Relaxed structures from a DFT study of gaseous IrBr(CO)2; name: bromodicarbonyliridium

They can include metastable forms and fragments. An ion may have rearranged or come apart. Learned potentials proposed many of the starting structures.

The neutral form of IrBr(CO)2 (1 Br, 2 C, 1 Ir and 2 O atoms, singlet), relaxed in ωB97X-D3(BJ):
6
pbc="F F F"
Ir 0.297 -0.444 -0.568
Br 1.188 -1.825 -2.261
C 0.13 1.336 -0.193
O 0.055 2.459 -0.013
C -0.567 -0.664 1.024
O -1.103 -0.861 2.011

The cation of IrBr(CO)2 (1 Br, 2 C, 1 Ir and 2 O atoms, charge +1, doublet), relaxed in ωB97X-D3(BJ):
6
pbc="F F F"
Ir 0.765 -0.246 -0.372
Br 1.105 -2.13 -1.654
C 0.258 1.624 -0.088
O -0.068 2.692 -0.001
C -0.611 -0.787 0.731
O -1.449 -1.154 1.384

The anion of IrBr(CO)2 (1 Br, 2 C, 1 Ir and 2 O atoms, charge -1, doublet), relaxed in ωB97X-D3(BJ):
6
pbc="F F F"
Ir 0.249 -0.478 -0.463
Br 1.316 -1.578 -2.425
C 0.176 1.344 -0.301
O 0.047 2.471 -0.046
C -0.615 -0.833 1.109
O -1.173 -0.926 2.126
